Relaxed structures: MgZr3C2

One point defect at a time was put into MgZr3C2: Mg vacancy; Zr interstitial. The perfect cell has 36 atoms. Its lattice was held, and the atoms relaxed.

A neutral Mg vacancy in MgZr3C2 (P63/mmc), 36-atom cell, relaxed in r2SCAN:
{"group": "P-62m", "cell": {"a": 5.792, "c": 21.313}, "sites": [["C", "6i", 0, 0.3333, 0.3157], ["C", "6i", 0, 0.6659, 0.1821], ["Mg", "1b", 0, 0, 0.5], ["Mg", "2c", "1/3", "2/3", 0], ["Mg", "2d", "1/3", "2/3", 0.5], ["Zr", "2e", 0, 0, 0.2487], ["Zr", "4h", "1/3", "2/3", 0.2491], ["Zr", "6i", 0, 0.3383, 0.1281], ["Zr", "6i", 0, 0.6672, 0.3701]]}

A neutral Mg vacancy in MgZr3C2 (P63/mmc), 36-atom cell, relaxed in PBEsol:
{"group": "P-62m", "cell": {"a": 5.744, "c": 21.098}, "sites": [["C", "6i", 0, 0.3333, 0.3155], ["C", "6i", 0, 0.6659, 0.1822], ["Mg", "1b", 0, 0, 0.5], ["Mg", "2c", "1/3", "2/3", 0], ["Mg", "2d", "1/3", "2/3", 0.5], ["Zr", "2e", 0, 0, 0.2487], ["Zr", "4h", "1/3", "2/3", 0.2489], ["Zr", "6i", 0, 0.3369, 0.1279], ["Zr", "6i", 0, 0.667, 0.3699]]}

A neutral Mg vacancy in MgZr3C2 (P63/mmc), 36-atom cell, relaxed in r2SCAN+D3(BJ):
{"group": "P-62m", "cell": {"a": 5.768, "c": 21.173}, "sites": [["C", "6i", 0, 0.3333, 0.3158], ["C", "6i", 0, 0.6658, 0.1817], ["Mg", "1b", 0, 0, 0.5], ["Mg", "2c", "1/3", "2/3", 0], ["Mg", "2d", "1/3", "2/3", 0.5], ["Zr", "2e", 0, 0, 0.2485], ["Zr", "4h", "1/3", "2/3", 0.2489], ["Zr", "6i", 0, 0.3379, 0.1271], ["Zr", "6i", 0, 0.6671, 0.3706]]}

A neutral Zr interstitial in MgZr3C2 (P63/mmc), 36-atom cell, relaxed in r2SCAN:
37
Lattice="5.0157 2.8958 0 5.0157 -2.8958 0 0 0 -21.3132" pbc="T T T"
C 3.349 -1.927 -19.889
C 6.692 -1.926 -19.889
C 5.021 0.97 -19.886
Zr 1.677 -0.961 -18.73
Zr 5.021 -0.961 -18.727
Zr 8.364 -0.96 -18.727
Mg 5.025 -2.89 -15.985
Mg 3.346 0.004 -15.985
Mg 6.696 0.008 -15.985
Zr 1.677 -0.961 -13.24
Zr 5.021 -0.961 -13.243
Zr 8.364 -0.96 -13.243
C 3.349 -1.927 -12.081
C 6.692 -1.926 -12.081
C 5.021 0.97 -12.084
Zr 5.017 -2.89 -10.656
Zr 3.351 0.006 -10.658
Zr 6.692 0.001 -10.656
C 5.018 -0.971 -9.256
C 8.354 -0.958 -9.256
C 1.69 -0.953 -9.231
Zr 3.358 -1.921 -8.057
Zr 6.7 -1.921 -8.058
Zr 5.018 0.969 -8.103
Mg 4.713 -2.27 -5.328
Mg 1.986 -0.794 -5.328
Mg 7.097 -0.594 -5.328
Zr 4.401 0.591 -5.328
Zr 3.358 -1.921 -2.599
Zr 6.7 -1.921 -2.598
Zr 5.018 0.969 -2.554
C 1.69 -0.953 -1.426
C 5.018 -0.971 -1.4
C 8.354 -0.958 -1.401
Zr 5.017 -2.89 -0.001
Zr 3.351 0.006 0.001
Zr 6.692 0.001 -0.001

A neutral Zr interstitial in MgZr3C2 (P63/mmc), 36-atom cell, relaxed in PBEsol:
37
Lattice="4.9746 2.8721 0 4.9746 -2.8721 0 0 0 -21.0982" pbc="T T T"
Zr 3.313 0.001 -21.094
Zr 6.628 -0.002 -21.094
Zr 9.942 0.001 -21.094
C 6.628 -1.914 -19.689
C 4.971 0.958 -19.687
C 8.287 0.957 -19.689
Zr 4.971 -0.958 -18.537
Zr 8.286 -0.956 -18.537
Zr 6.629 1.915 -18.539
Mg 4.974 -2.87 -15.824
Mg 3.311 0 -15.824
Mg 6.632 0.003 -15.824
Zr 4.971 -0.958 -13.11
Zr 8.286 -0.956 -13.11
Zr 6.629 1.915 -13.108
C 6.628 -1.914 -11.959
C 4.971 0.958 -11.961
C 8.287 0.957 -11.958
Zr 3.313 0.001 -10.553
Zr 6.628 -0.002 -10.553
Zr 9.942 0.001 -10.553
C 4.969 -0.968 -9.166
C 8.275 -0.952 -9.165
C 1.671 -0.948 -9.146
Zr 3.321 -1.911 -7.983
Zr 6.634 -1.908 -7.985
Zr 4.97 0.959 -8.024
Mg 4.718 -2.209 -5.275
Mg 2.048 -0.748 -5.275
Mg 7.109 -0.586 -5.275
Zr 4.466 0.631 -5.275
Zr 3.321 -1.911 -2.566
Zr 6.634 -1.908 -2.564
Zr 4.97 0.959 -2.525
C 4.969 -0.968 -1.383
C 8.275 -0.952 -1.384
C 1.671 -0.948 -1.403

A neutral Zr interstitial in MgZr3C2 (P63/mmc), 36-atom cell, relaxed in r2SCAN+D3(BJ):
37
Lattice="4.9954 2.8841 0 4.9954 -2.8841 0 0 0 -21.1731" pbc="T T T"
C 3.339 -1.918 -19.753
C 6.668 -1.917 -19.752
C 5.004 0.967 -19.75
Zr 1.673 -0.956 -18.592
Zr 5.005 -0.957 -18.588
Zr 8.334 -0.955 -18.588
Mg 0.013 0.006 -15.88
Mg 3.336 0.004 -15.88
Mg 6.672 0.009 -15.88
Zr 1.673 -0.956 -13.167
Zr 5.005 -0.957 -13.172
Zr 8.334 -0.955 -13.172
C 3.339 -1.918 -12.007
C 6.668 -1.917 -12.007
C 5.004 0.967 -12.009
Zr 5 -2.878 -10.586
Zr 3.341 0.007 -10.588
Zr 6.668 0.002 -10.586
C 5.001 -0.965 -9.191
C 8.325 -0.953 -9.191
C 1.685 -0.949 -9.166
Zr 3.347 -1.912 -7.991
Zr 1.682 0.972 -7.991
Zr 5.001 0.965 -8.034
Mg 4.681 -2.27 -5.293
Mg 1.947 -0.801 -5.293
Mg 7.04 -0.585 -5.293
Zr 4.342 0.579 -5.293
Zr 3.347 -1.912 -2.596
Zr 1.682 0.972 -2.595
Zr 5.001 0.965 -2.553
C 5.001 -0.965 -1.395
C 8.325 -0.953 -1.395
C 1.685 -0.949 -1.421
Zr 5 -2.878 -0.001
Zr 3.341 0.007 0.002
Zr 6.668 0.002 -0.001
